Relaxed structures from a DFT study of the Σ49 (9-14)[11-2] symmetric tilt grain boundary in bcc Nb

They can include metastable forms and reference structures, such as a clean host or a free molecule. Learned potentials proposed many of the starting structures, and made any amorphous part.

One form of the boundary (Nb152), relaxed in r2SCAN:
152
Lattice="10.7889 -6.6753 0 5.3945 6.6753 0 0 0 25.7678" pbc="T T T"
Nb 7.147 -1.987 0.088
Nb 4.47 4.708 0.052
Nb 11.159 1.673 0.343
Nb 3.157 1.727 0.51
Nb 9.784 -1.321 0.728
Nb 7.253 5.386 0.866
Nb 8.445 -4.3 1.053
Nb 5.873 2.385 1.148
Nb 12.495 -0.623 1.302
Nb 4.555 -0.598 1.589
Nb 11.208 -3.613 1.743
Nb 8.571 3.047 1.817
Nb 15.299 0.045 1.995
Nb 7.167 0.024 2.173
Nb 3.148 3.729 2.398
Nb 5.775 -2.96 2.519
Nb 9.778 0.717 2.731
Nb 1.86 0.789 2.822
Nb 5.894 4.472 3.044
Nb 8.449 -2.249 3.095
Nb 12.533 1.413 3.262
Nb 4.528 1.452 3.597
Nb 11.19 -1.647 3.689
Nb 9.915 -4.556 3.947
Nb 3.228 -1.498 3.86
Nb 7.188 2.199 4.033
Nb 13.96 -0.838 4.154
Nb 12.524 -3.936 4.94
Nb 5.733 -0.938 4.869
Nb 0.594 -0.205 5.021
Nb 9.695 2.701 5.066
Nb 7.189 -3.392 5.243
Nb 8.325 -0.284 5.169
Nb 4.439 3.553 5.342
Nb 11.127 0.375 5.435
Nb 10.243 -2.48 6.236
Nb 3.526 0.658 6.212
Nb 9.099 -5.266 6.328
Nb 7.671 4.628 6.297
Nb 6.353 1.846 6.41
Nb 12.972 -1.262 6.495
Nb 7.865 -2.21 7.445
Nb 11.798 1.724 7.449
Nb 5.045 4.872 7.431
Nb 1.007 0.814 7.484
Nb 9.088 0.721 7.592
Nb 4.903 -2.704 7.726
Nb 13.192 -3.243 7.961
Nb 6.331 0.003 8.169
Nb 7.692 3.081 8.607
Nb 10.379 -3.699 8.736
Nb 14.35 0.105 8.678
Nb 3.58 -0.602 8.791
Nb 11.581 -0.718 8.98
Nb 5.008 2.355 9.105
Nb 7.688 -4.251 9.565
Nb 9.017 -1.288 9.7
Nb 6.351 5.359 9.67
Nb 2.308 1.647 9.927
Nb 10.307 1.728 10.018
Nb 6.304 -1.917 10.245
Nb 14.432 -2.049 10.389
Nb 7.674 1.056 10.589
Nb 10.381 -5.677 10.761
Nb 9.043 4.034 10.88
Nb 11.729 -2.681 10.989
Nb 5.037 0.365 11.186
Nb 12.992 0.311 11.471
Nb 6.379 3.321 11.609
Nb 8.992 -3.329 11.714
Nb 2.333 -0.363 11.878
Nb 10.335 -0.351 12.037
Nb 3.681 2.64 12.259
Nb 11.647 2.681 12.398
Nb 7.665 -0.985 12.649
Nb 4.968 5.633 12.67
Nb 11.714 -4.708 12.936
Nb 9.036 1.987 12.972
Nb 5.025 -1.673 13.227
Nb 13.026 -1.727 13.394
Nb 6.399 1.321 13.612
Nb 8.931 -5.386 13.75
Nb 7.738 4.3 13.937
Nb 10.31 -2.385 14.032
Nb 3.688 0.623 14.186
Nb 11.629 0.598 14.473
Nb 4.976 3.613 14.627
Nb 7.612 -3.047 14.701
Nb 0.884 -0.045 14.879
Nb 9.016 -0.024 15.057
Nb 13.036 -3.729 15.282
Nb 10.409 2.96 15.403
Nb 6.406 -0.717 15.615
Nb 14.323 -0.789 15.706
Nb 10.289 -4.472 15.928
Nb 7.734 2.249 15.979
Nb 3.651 -1.413 16.146
Nb 11.656 -1.452 16.481
Nb 4.994 1.647 16.573
Nb 12.956 1.498 16.743
Nb 6.268 4.556 16.83
Nb 8.995 -2.199 16.916
Nb 2.224 0.838 17.038
Nb 10.451 0.938 17.753
Nb 3.66 3.936 17.824
Nb 6.489 -2.701 17.95
Nb 15.589 0.205 17.905
Nb 7.859 0.284 18.053
Nb 8.995 3.392 18.127
Nb 11.744 -3.553 18.226
Nb 5.056 -0.375 18.319
Nb 12.658 -0.658 19.096
Nb 5.94 2.48 19.12
Nb 8.512 -4.628 19.18
Nb 7.085 5.266 19.212
Nb 9.831 -1.846 19.294
Nb 3.211 1.262 19.379
Nb 11.138 -4.872 20.315
Nb 4.385 -1.724 20.333
Nb 8.319 2.21 20.329
Nb 15.176 -0.814 20.368
Nb 7.096 -0.721 20.476
Nb 11.28 2.704 20.61
Nb 2.991 3.243 20.845
Nb 9.852 -0.003 21.053
Nb 8.491 -3.081 21.49
Nb 1.833 -0.105 21.562
Nb 5.804 3.699 21.62
Nb 12.604 0.602 21.675
Nb 4.602 0.718 21.864
Nb 11.175 -2.355 21.989
Nb 8.495 4.251 22.449
Nb 9.832 -5.359 22.554
Nb 7.166 1.288 22.584
Nb 13.876 -1.647 22.811
Nb 5.876 -1.728 22.901
Nb 9.88 1.917 23.129
Nb 1.752 2.049 23.273
Nb 8.51 -1.056 23.473
Nb 5.803 5.677 23.645
Nb 7.141 -4.034 23.764
Nb 4.455 2.681 23.873
Nb 11.146 -0.365 24.07
Nb 3.191 -0.311 24.355
Nb 9.804 -3.321 24.493
Nb 7.191 3.329 24.598
Nb 13.85 0.363 24.762
Nb 5.848 0.351 24.921
Nb 12.502 -2.64 25.143
Nb 4.536 -2.681 25.282
Nb 8.519 0.985 25.533
Nb 11.216 -5.633 25.554

One form of the boundary (Nb78), relaxed in r2SCAN:
78
Lattice="8.0917 0 0 -2.6972 6.6753 0 0 0 26.5067" pbc="T T T"
Nb 4.719 6.327 0.26
Nb 3.348 3.315 0.592
Nb 2.016 0.318 0.812
Nb 6.076 3.974 1.253
Nb 4.719 0.984 1.577
Nb 0.674 4.674 1.828
Nb -0.674 1.669 2.224
Nb 3.372 5.339 2.619
Nb 2.024 2.354 2.87
Nb -2.03 6.038 3.194
Nb 4.727 3.019 3.636
Nb 3.395 0.023 3.856
Nb -0.673 3.686 4.188
Nb 6.064 0.715 4.611
Nb 2.047 4.401 4.88
Nb 0.682 1.411 5.15
Nb 4.731 5.038 5.622
Nb 3.409 2.102 5.904
Nb -0.637 5.811 6.044
Nb 5.987 2.742 6.773
Nb 1.969 6.353 6.958
Nb 0.705 3.448 7.054
Nb 7.351 0.366 7.435
Nb 3.624 4.204 8.232
Nb 2.391 1.381 8.269
Nb -1.605 5.296 8.387
Nb -0.257 1.958 9.313
Nb 1.042 4.718 9.432
Nb 4.973 0.866 9.469
Nb 6.002 3.704 10.265
Nb 2.054 0.11 10.646
Nb 3.318 3.016 10.743
Nb 4.638 6.08 10.927
Nb 0.712 2.473 11.656
Nb 2.06 5.44 11.796
Nb 6.08 1.7 12.079
Nb -0.667 4.749 12.551
Nb 3.396 1.064 12.821
Nb 4.715 4.053 13.09
Nb 0.675 0.348 13.513
Nb 2.046 3.361 13.845
Nb 3.379 6.357 14.065
Nb -0.682 2.701 14.506
Nb 0.675 5.692 14.831
Nb 4.72 2.001 15.081
Nb -2.023 5.006 15.477
Nb 2.023 1.336 15.873
Nb 3.371 4.321 16.123
Nb 7.425 0.637 16.448
Nb 0.667 3.656 16.889
Nb 2 6.652 17.109
Nb 6.068 2.989 17.441
Nb -0.669 5.96 17.864
Nb 3.347 2.274 18.133
Nb 4.712 5.264 18.403
Nb 0.663 1.638 18.875
Nb 1.986 4.573 19.158
Nb 6.031 0.865 19.298
Nb -0.592 3.933 20.027
Nb 3.425 0.322 20.211
Nb 4.689 3.228 20.308
Nb -1.956 6.309 20.689
Nb 1.77 2.471 21.485
Nb 3.004 5.295 21.522
Nb 7 1.38 21.641
Nb 5.651 4.717 22.567
Nb 4.352 1.957 22.685
Nb 0.422 5.809 22.722
Nb -0.607 2.972 23.519
Nb 3.341 6.565 23.9
Nb 2.077 3.66 23.996
Nb 0.756 0.595 24.181
Nb 4.683 4.202 24.91
Nb 3.334 1.235 25.05
Nb -0.685 4.975 25.332
Nb 6.061 1.927 25.804
Nb 1.999 5.612 26.074
Nb 0.679 2.622 26.343

One form of the boundary (Nb152), relaxed in r2SCAN:
152
Lattice="10.7889 -6.6753 0 5.3945 6.6753 0 0 0 25.7757" pbc="T T T"
Nb 13.879 1.387 0.125
Nb 5.863 1.336 0.158
Nb 12.536 -1.611 0.42
Nb 4.511 -1.667 0.58
Nb 11.204 -4.626 0.846
Nb 8.567 2.003 0.898
Nb 15.249 -0.941 1.139
Nb 7.186 -0.977 1.215
Nb 3.126 2.731 1.444
Nb 11.253 2.722 1.586
Nb 9.895 -0.285 1.826
Nb 1.832 -0.283 1.868
Nb 5.896 3.36 2.123
Nb 8.497 -3.3 2.194
Nb 4.521 0.364 2.535
Nb 12.531 0.411 2.528
Nb 11.155 -2.581 2.778
Nb 8.606 4.086 2.91
Nb 9.83 -5.536 3.137
Nb 7.233 1.073 3.159
Nb 13.921 -1.886 3.333
Nb 5.858 -1.931 3.682
Nb 1.782 1.718 3.791
Nb 9.96 1.799 3.903
Nb 5.9 5.484 4.03
Nb 8.537 -1.182 4.099
Nb 4.555 2.515 4.286
Nb 7.086 -4.278 4.904
Nb 3.075 -0.623 5.055
Nb 11.083 -0.623 5.063
Nb 7.361 3.113 5.11
Nb 9.696 -3.598 5.218
Nb 13.949 -0.007 5.294
Nb 12.5 -2.92 5.503
Nb 5.759 0.141 5.453
Nb 4.89 -2.756 6.315
Nb 0.78 0.911 6.312
Nb 9.035 1.23 6.382
Nb 5.061 4.775 6.384
Nb 7.697 -1.525 6.5
Nb 3.51 2.083 6.576
Nb 9.188 -5.493 7.523
Nb 13.138 -1.567 7.517
Nb 6.378 1.558 7.462
Nb 10.406 -2.555 7.645
Nb 7.771 4.132 7.567
Nb 11.629 0.644 7.83
Nb 3.735 0.082 8.017
Nb 7.644 -3.335 8.308
Nb 8.993 -0.261 8.731
Nb 4.913 3.478 8.709
Nb 0.938 -0.334 8.781
Nb 10.297 2.696 8.918
Nb 12.902 -4.021 9.009
Nb 6.312 -0.998 9.163
Nb 14.435 -0.873 9.63
Nb 7.682 2.01 9.736
Nb 10.347 -4.583 9.793
Nb 3.66 -1.707 9.995
Nb 11.633 -1.575 10.092
Nb 4.983 1.297 10.392
Nb 13.024 1.435 10.392
Nb 8.966 -2.271 10.717
Nb 6.362 4.339 10.787
Nb 2.304 0.665 10.997
Nb 10.34 0.694 11.037
Nb 6.332 -2.986 11.353
Nb 3.57 3.67 11.451
Nb 7.655 -0.012 11.688
Nb 15.763 0.014 11.789
Nb 11.697 -3.664 12.042
Nb 9.037 2.958 12.032
Nb 4.995 -0.712 12.33
Nb 12.996 -0.633 12.465
Nb 6.321 2.292 12.72
Nb 8.97 -4.302 12.755
Nb 2.305 -1.387 13.013
Nb 10.32 -1.336 13.046
Nb 3.648 1.611 13.308
Nb 11.672 1.667 13.468
Nb 4.979 4.626 13.734
Nb 7.617 -2.003 13.786
Nb 0.934 0.941 14.027
Nb 8.997 0.977 14.103
Nb 13.057 -2.731 14.332
Nb 4.93 -2.722 14.474
Nb 6.288 0.285 14.714
Nb 14.352 0.283 14.756
Nb 10.288 -3.36 15.011
Nb 7.687 3.3 15.082
Nb 3.653 -0.411 15.416
Nb 11.662 -0.364 15.422
Nb 5.029 2.581 15.666
Nb 7.577 -4.086 15.798
Nb 8.95 -1.073 16.047
Nb 6.354 5.536 16.025
Nb 2.262 1.886 16.221
Nb 10.325 1.931 16.57
Nb 14.402 -1.718 16.679
Nb 6.224 -1.799 16.791
Nb 10.283 -5.484 16.918
Nb 7.646 1.182 16.987
Nb 11.629 -2.515 17.174
Nb 9.097 4.278 17.792
Nb 13.108 0.623 17.943
Nb 8.823 -3.113 17.998
Nb 5.101 0.623 17.951
Nb 6.487 3.598 18.106
Nb 2.235 0.007 18.182
Nb 10.425 -0.141 18.341
Nb 3.684 2.92 18.391
Nb 15.403 -0.911 19.2
Nb 11.294 2.756 19.202
Nb 11.122 -4.775 19.272
Nb 7.149 -1.23 19.27
Nb 8.487 1.525 19.387
Nb 12.673 -2.083 19.463
Nb 9.806 -1.558 20.35
Nb 3.046 1.567 20.405
Nb 6.995 5.493 20.411
Nb 8.413 -4.132 20.455
Nb 5.777 2.555 20.533
Nb 4.554 -0.644 20.717
Nb 12.449 -0.082 20.904
Nb 8.54 3.335 21.196
Nb 11.27 -3.478 21.597
Nb 7.191 0.261 21.619
Nb 15.245 0.334 21.669
Nb 5.886 -2.696 21.805
Nb 3.282 4.021 21.897
Nb 9.871 0.998 22.051
Nb 1.748 0.873 22.518
Nb 8.502 -2.01 22.624
Nb 5.836 4.583 22.681
Nb 12.523 1.707 22.883
Nb 4.55 1.575 22.98
Nb 3.159 -1.435 23.28
Nb 11.2 -1.297 23.28
Nb 7.218 2.271 23.605
Nb 9.822 -4.339 23.675
Nb 5.843 -0.694 23.925
Nb 13.879 -0.665 23.885
Nb 9.851 2.986 24.241
Nb 12.613 -3.67 24.339
Nb 8.528 0.012 24.576
Nb 0.421 -0.014 24.677
Nb 7.147 -2.958 24.92
Nb 4.486 3.664 24.93
Nb 11.189 0.712 25.218
Nb 3.188 0.633 25.353
Nb 9.862 -2.292 25.607
Nb 7.214 4.302 25.642

One form of the boundary (Nb78), relaxed in r2SCAN:
78
Lattice="8.0917 0 0 -2.6972 6.6753 0 0 0 26.5072" pbc="T T T"
Nb -2.023 5.006 0.194
Nb 4.72 2.001 0.59
Nb 0.675 5.692 0.84
Nb -0.682 2.701 1.164
Nb 3.379 6.357 1.606
Nb 2.046 3.361 1.826
Nb 0.675 0.348 2.158
Nb 4.715 4.053 2.581
Nb 3.395 1.064 2.85
Nb -0.667 4.749 3.12
Nb 6.08 1.7 3.592
Nb 2.06 5.44 3.875
Nb 0.712 2.473 4.014
Nb 4.638 6.08 4.744
Nb 3.318 3.015 4.928
Nb 2.054 0.11 5.024
Nb 6.002 3.703 5.405
Nb 4.973 0.866 6.202
Nb 1.043 4.718 6.239
Nb -0.256 1.958 6.357
Nb -1.605 5.296 7.284
Nb 2.391 1.381 7.402
Nb 3.624 4.204 7.439
Nb 7.351 0.366 8.236
Nb 0.705 3.448 8.616
Nb 1.969 6.353 8.713
Nb 5.987 2.742 8.897
Nb -0.637 5.811 9.627
Nb 3.409 2.102 9.766
Nb 4.731 5.038 10.049
Nb 0.682 1.411 10.521
Nb 2.047 4.401 10.791
Nb 6.064 0.715 11.06
Nb -0.674 3.686 11.483
Nb 3.395 0.023 11.815
Nb 4.727 3.019 12.035
Nb -2.03 6.039 12.477
Nb 2.024 2.354 12.801
Nb 3.372 5.339 13.051
Nb -0.674 1.669 13.447
Nb 0.674 4.674 13.843
Nb 4.719 0.984 14.094
Nb 6.076 3.974 14.418
Nb 2.016 0.318 14.859
Nb 3.348 3.315 15.079
Nb 4.719 6.327 15.411
Nb 0.679 2.622 15.835
Nb 1.999 5.612 16.103
Nb 6.061 1.927 16.373
Nb -0.685 4.975 16.845
Nb 3.334 1.235 17.128
Nb 4.683 4.202 17.268
Nb 0.756 0.596 17.997
Nb 2.076 3.66 18.181
Nb 3.341 6.565 18.278
Nb -0.607 2.972 18.659
Nb 4.352 1.957 19.493
Nb 0.422 5.809 19.456
Nb 5.651 4.717 19.611
Nb 6.999 1.38 20.537
Nb 1.77 2.471 20.692
Nb 3.003 5.295 20.655
Nb -1.956 6.31 21.49
Nb 4.689 3.228 21.87
Nb 3.425 0.322 21.967
Nb -0.592 3.933 22.151
Nb 6.031 0.864 22.88
Nb 1.986 4.573 23.02
Nb 0.663 1.638 23.303
Nb 4.712 5.264 23.775
Nb 3.348 2.274 24.045
Nb -0.669 5.96 24.314
Nb 6.068 2.989 24.737
Nb 2 6.652 25.069
Nb 0.667 3.656 25.289
Nb 7.425 0.637 25.73
Nb 3.371 4.321 26.055
Nb 2.023 1.336 26.305

One form of the boundary (Nb78), relaxed in r2SCAN:
78
Lattice="8.0917 0 0 -2.6972 6.6753 0 0 0 26.4611" pbc="T T T"
Nb 2.349 3.063 0.179
Nb 0.996 0.075 0.453
Nb 5.034 3.752 0.867
Nb 3.708 0.749 1.208
Nb -0.339 4.446 1.473
Nb 6.386 1.456 1.858
Nb 2.377 5.115 2.224
Nb 1.046 2.119 2.451
Nb 5.049 5.771 2.819
Nb 3.716 2.821 3.264
Nb -0.292 6.553 3.439
Nb 6.38 3.53 3.848
Nb 5.09 0.544 4.289
Nb 1.016 4.267 4.42
Nb -0.299 1.289 4.611
Nb 3.56 4.696 5.452
Nb 2.324 1.783 5.608
Nb -1.673 5.561 5.618
Nb 5.216 2.743 6.359
Nb 0.206 3.571 6.81
Nb 1.431 6.458 6.788
Nb 6.973 0.642 6.871
Nb -0.987 6.145 7.971
Nb 3.046 2.455 8.078
Nb 4.432 5.194 8.338
Nb 0.409 1.725 8.864
Nb 1.689 4.723 9.08
Nb 5.664 1.033 9.295
Nb -1.007 3.921 9.748
Nb 3.087 0.296 10.116
Nb 4.372 3.33 10.388
Nb -2.346 6.319 10.762
Nb 1.703 2.668 11.088
Nb 3.065 5.649 11.36
Nb 7.076 1.985 11.735
Nb 0.367 4.968 12.129
Nb 4.412 1.287 12.358
Nb 5.749 4.289 12.708
Nb 1.716 0.621 13.118
Nb 3.046 3.612 13.41
Nb 4.399 6.6 13.683
Nb 0.361 2.923 14.097
Nb 1.686 5.926 14.438
Nb 5.734 2.229 14.704
Nb -0.991 5.22 15.089
Nb 3.017 1.56 15.454
Nb 4.348 4.556 15.682
Nb 0.345 0.904 16.05
Nb 1.679 3.854 16.494
Nb 5.687 0.122 16.669
Nb -0.986 3.145 17.078
Nb 0.305 6.131 17.519
Nb 4.378 2.408 17.651
Nb 5.694 5.386 17.841
Nb 1.834 1.98 18.682
Nb 7.068 1.114 18.848
Nb 3.07 4.892 18.838
Nb 0.179 3.932 19.589
Nb 3.964 0.217 20.019
Nb 5.188 3.104 20.041
Nb -1.579 6.034 20.102
Nb 6.381 0.53 21.201
Nb 2.349 4.22 21.309
Nb 0.962 1.481 21.569
Nb 4.985 4.95 22.095
Nb 3.706 1.953 22.311
Nb -0.269 5.643 22.526
Nb 6.401 2.755 22.978
Nb 2.307 6.379 23.347
Nb 1.022 3.345 23.619
Nb 7.74 0.356 23.992
Nb 3.692 4.008 24.318
Nb 2.33 1.026 24.59
Nb -1.681 4.69 24.965
Nb 5.027 1.707 25.36
Nb 0.982 5.389 25.589
Nb -0.354 2.386 25.938
Nb 3.678 6.055 26.348

One form of the boundary (Nb152), relaxed in r2SCAN:
152
Lattice="13.4862 6.6753 0 -2.6972 6.6753 0 0 0 25.7874" pbc="T T T"
Nb 3.11 4.814 0.035
Nb 1.759 1.843 0.237
Nb 7.049 8.46 0.376
Nb 11.109 12.169 0.533
Nb 5.748 5.525 0.745
Nb 9.716 9.222 0.82
Nb 4.467 2.515 1.048
Nb 0.406 6.199 1.238
Nb 8.22 6.177 1.55
Nb 4.374 9.814 1.625
Nb -1.168 3.178 1.736
Nb 11.02 6.858 1.724
Nb 3.156 6.844 2.053
Nb 1.799 3.909 2.222
Nb 7.093 10.512 2.229
Nb 0.469 0.91 2.388
Nb 9.633 11.43 2.969
Nb 5.768 7.856 3.113
Nb 3.117 1.61 3.237
Nb 4.691 4.697 3.188
Nb 8.948 8.439 3.275
Nb -1.022 5.295 3.493
Nb 7.634 4.163 4.122
Nb 3.061 8.804 4.137
Nb 9.848 5.907 4.188
Nb 1.778 5.979 4.204
Nb 12.026 7.692 4.176
Nb 0.481 3.143 4.317
Nb 10.769 10.062 4.932
Nb 7.092 6.762 5.071
Nb 7.694 9.711 5.19
Nb -1.18 7.026 5.373
Nb 3.067 3.193 5.464
Nb 4.128 5.991 5.548
Nb 9.332 12.315 5.976
Nb 5.143 8.725 6.099
Nb -0.304 2.058 6.535
Nb 9.019 5.029 6.634
Nb 1.08 5.085 6.56
Nb 10.244 7.968 6.638
Nb 2.35 7.985 6.724
Nb 6.243 4.276 6.85
Nb -1.599 4.445 7.239
Nb 7.74 7.449 7.607
Nb -0.225 7.461 7.711
Nb 9.108 10.369 7.821
Nb 3.796 3.773 7.901
Nb 5.116 6.713 8.089
Nb 13.209 6.654 8.279
Nb 6.371 9.702 8.523
Nb 1.109 3.057 8.598
Nb 10.429 6.02 8.852
Nb 2.461 6.05 8.858
Nb 3.752 9 9.128
Nb 11.771 8.97 9.209
Nb -0.262 5.265 9.544
Nb 7.752 5.284 9.514
Nb 9.093 8.323 9.843
Nb 1.141 8.293 9.859
Nb 5.134 4.662 10.139
Nb 10.457 11.302 10.201
Nb 1.054 0.946 10.532
Nb 6.389 7.649 10.524
Nb 2.448 3.944 10.837
Nb 7.709 10.612 10.872
Nb 3.751 6.93 11.234
Nb 11.751 6.937 11.178
Nb -0.338 3.254 11.531
Nb 5.03 9.961 11.57
Nb 1.104 6.262 11.841
Nb 9.044 6.272 11.881
Nb 5.114 2.565 12.193
Nb 10.431 9.23 12.173
Nb -1.668 5.536 12.46
Nb 6.397 5.577 12.545
Nb 2.423 1.883 12.781
Nb 7.679 8.537 12.929
Nb 9.03 11.508 13.131
Nb 3.74 4.89 13.27
Nb -0.32 1.182 13.426
Nb 5.041 7.826 13.639
Nb 1.073 4.129 13.714
Nb 6.322 10.836 13.942
Nb 10.383 7.151 14.131
Nb 2.569 7.174 14.443
Nb 6.415 3.537 14.518
Nb -0.231 6.493 14.618
Nb 11.957 10.173 14.63
Nb 7.633 6.506 14.946
Nb 3.696 2.839 15.123
Nb 8.99 9.442 15.115
Nb 10.32 12.441 15.282
Nb 1.156 1.92 15.863
Nb 5.02 5.494 16.007
Nb 6.097 8.654 16.082
Nb 7.672 11.74 16.131
Nb 1.841 4.912 16.169
Nb 11.811 8.056 16.387
Nb 7.728 4.547 17.031
Nb 3.155 9.187 17.016
Nb -1.237 5.658 17.07
Nb 0.941 7.444 17.081
Nb 9.011 7.371 17.098
Nb 10.308 10.207 17.21
Nb 0.02 3.288 17.825
Nb 3.697 6.588 17.965
Nb 3.095 3.639 18.084
Nb 11.969 6.324 18.266
Nb 6.661 7.36 18.442
Nb 7.722 10.158 18.357
Nb 1.457 1.036 18.87
Nb 5.646 4.625 18.993
Nb 11.093 11.292 19.429
Nb 0.545 5.383 19.532
Nb 1.77 8.321 19.528
Nb 9.709 8.266 19.453
Nb 8.439 5.366 19.617
Nb 4.546 9.075 19.743
Nb 12.388 8.906 20.132
Nb 3.049 5.902 20.501
Nb 11.014 5.889 20.605
Nb 1.681 2.982 20.715
Nb 6.993 9.578 20.795
Nb 5.672 6.637 20.983
Nb -2.42 6.697 21.173
Nb 4.417 3.649 21.417
Nb 9.68 10.294 21.491
Nb 0.36 7.331 21.746
Nb 8.328 7.3 21.752
Nb 7.037 4.351 22.022
Nb -0.982 4.381 22.103
Nb 3.037 8.066 22.408
Nb 11.051 8.086 22.438
Nb 1.696 5.027 22.736
Nb 9.648 5.058 22.753
Nb 5.654 8.689 23.033
Nb 0.332 2.049 23.095
Nb 4.4 5.701 23.418
Nb 9.735 12.404 23.426
Nb 8.341 9.407 23.731
Nb 3.08 2.739 23.766
Nb -0.962 6.413 24.072
Nb 7.038 6.421 24.127
Nb 11.127 10.097 24.425
Nb 5.759 3.39 24.463
Nb 9.685 7.089 24.735
Nb 1.745 7.078 24.775
Nb 0.358 4.12 25.067
Nb 5.675 10.786 25.087
Nb 4.392 7.773 25.439
Nb 12.457 7.814 25.354
Nb 8.366 11.467 25.674

One form of the boundary (Nb152), relaxed in r2SCAN:
152
Lattice="13.4862 6.6753 0 -2.6972 6.6753 0 0 0 25.8079" pbc="T T T"
Nb 4.465 3.957 0.07
Nb 8.448 7.626 0.157
Nb 0.428 7.61 0.502
Nb 7.126 4.591 0.604
Nb -0.938 4.63 0.699
Nb 11.161 8.303 0.836
Nb 9.765 5.314 1.138
Nb 3.08 8.291 1.051
Nb 1.768 5.303 1.511
Nb 5.745 8.954 1.61
Nb 0.406 2.322 1.722
Nb 9.819 12.688 1.86
Nb 4.406 5.943 2.067
Nb 8.439 9.652 2.12
Nb 3.048 2.958 2.464
Nb 7.086 6.633 2.539
Nb -0.942 6.649 2.733
Nb 11.211 10.336 2.836
Nb 5.751 3.539 3.031
Nb 9.797 7.283 3.135
Nb 8.353 4.346 3.58
Nb 1.635 7.332 3.595
Nb 0.381 4.388 3.815
Nb 12.499 8.081 3.891
Nb 4.459 8.007 3.955
Nb 8.503 11.747 4.019
Nb 3.143 4.722 4.526
Nb 7.163 8.56 4.564
Nb 1.639 2.055 4.804
Nb 11.118 12.475 4.843
Nb 5.826 5.784 4.851
Nb 9.816 9.506 4.905
Nb 2.876 6.841 5.963
Nb 4.005 9.843 5.998
Nb 6.943 10.691 6.001
Nb -0.036 6.001 6.145
Nb 10.989 6.964 6.084
Nb -1.155 3.15 6.174
Nb 3.808 2.269 6.525
Nb 7.939 6.123 6.553
Nb 5.008 5.153 7.235
Nb 9.086 8.958 7.248
Nb 10.358 11.788 7.229
Nb 0.848 1.306 7.264
Nb 2.147 4.257 7.417
Nb 6.271 8.099 7.44
Nb 3.683 7.552 8.253
Nb 7.728 11.351 8.277
Nb -0.365 3.874 8.538
Nb 7.707 3.862 8.514
Nb 11.771 7.638 8.455
Nb 0.992 6.817 8.606
Nb 9.026 6.899 9.033
Nb 4.983 3.131 9.055
Nb 10.437 9.921 9.412
Nb -1.686 6.202 9.485
Nb 2.346 2.431 9.621
Nb 6.354 6.127 9.552
Nb 7.671 9.122 10.037
Nb 3.669 5.377 10.081
Nb 9.082 12.171 10.395
Nb -0.322 1.787 10.546
Nb 5.008 8.422 10.532
Nb 1.018 4.768 10.693
Nb 9.006 4.785 10.999
Nb 2.317 7.764 11.056
Nb 10.386 7.801 11.365
Nb 6.335 4.068 11.501
Nb 11.785 10.794 11.547
Nb -0.341 7.091 11.712
Nb 7.659 7.086 12.002
Nb 3.685 3.422 12.079
Nb 9.014 10.092 12.382
Nb 5.018 6.402 12.511
Nb 10.399 13.101 12.574
Nb 0.997 2.733 12.735
Nb 6.324 9.394 12.974
Nb 2.341 5.725 13.061
Nb 10.361 5.74 13.406
Nb 3.663 8.759 13.508
Nb 11.727 8.721 13.603
Nb -0.372 5.048 13.74
Nb 7.709 5.06 13.955
Nb 1.024 8.036 14.042
Nb 9.021 8.048 14.415
Nb 5.044 4.397 14.514
Nb 10.383 11.029 14.626
Nb 0.97 0.663 14.764
Nb 2.35 3.699 15.024
Nb 6.382 7.408 14.971
Nb 3.703 6.718 15.443
Nb 7.741 10.392 15.368
Nb 11.731 6.702 15.637
Nb -0.423 3.015 15.74
Nb 5.038 9.811 15.935
Nb 0.992 6.068 16.039
Nb 9.154 6.018 16.499
Nb 2.436 9.004 16.484
Nb 10.408 8.962 16.719
Nb -1.71 5.27 16.795
Nb 2.286 1.604 16.923
Nb 6.33 5.343 16.859
Nb 7.646 8.629 17.43
Nb 3.626 4.791 17.468
Nb -0.329 0.875 17.747
Nb 9.15 11.295 17.708
Nb 0.973 3.845 17.809
Nb 4.963 7.567 17.755
Nb 3.846 2.66 18.904
Nb 6.784 3.507 18.902
Nb 7.913 6.509 18.867
Nb -0.2 6.386 18.988
Nb 10.825 7.35 19.049
Nb 11.944 10.201 19.078
Nb 6.981 11.082 19.429
Nb 2.85 7.228 19.457
Nb 0.431 1.563 20.133
Nb 5.781 8.197 20.139
Nb 1.703 4.393 20.152
Nb 9.941 12.045 20.168
Nb 4.518 5.251 20.344
Nb 8.642 9.094 20.321
Nb 3.061 2 21.181
Nb 7.106 5.798 21.157
Nb -0.982 5.713 21.358
Nb 3.082 9.488 21.418
Nb 11.154 9.476 21.441
Nb 9.797 6.534 21.51
Nb 1.763 6.452 21.937
Nb 5.806 10.22 21.959
Nb 0.352 3.43 22.316
Nb 12.475 7.148 22.389
Nb 4.435 7.224 22.456
Nb 8.443 10.919 22.525
Nb 3.118 4.228 22.941
Nb 7.12 7.973 22.985
Nb 1.707 1.18 23.299
Nb 5.781 4.929 23.436
Nb 11.111 11.563 23.45
Nb 9.771 8.583 23.597
Nb 1.783 8.565 23.902
Nb 8.472 5.587 23.96
Nb 0.403 5.55 24.269
Nb 4.454 9.282 24.405
Nb -0.996 2.557 24.451
Nb 11.13 6.259 24.616
Nb 3.13 6.265 24.906
Nb 7.104 9.929 24.983
Nb 1.774 3.259 25.286
Nb 5.771 6.948 25.415
Nb 0.39 0.25 25.478
Nb 9.792 10.618 25.639
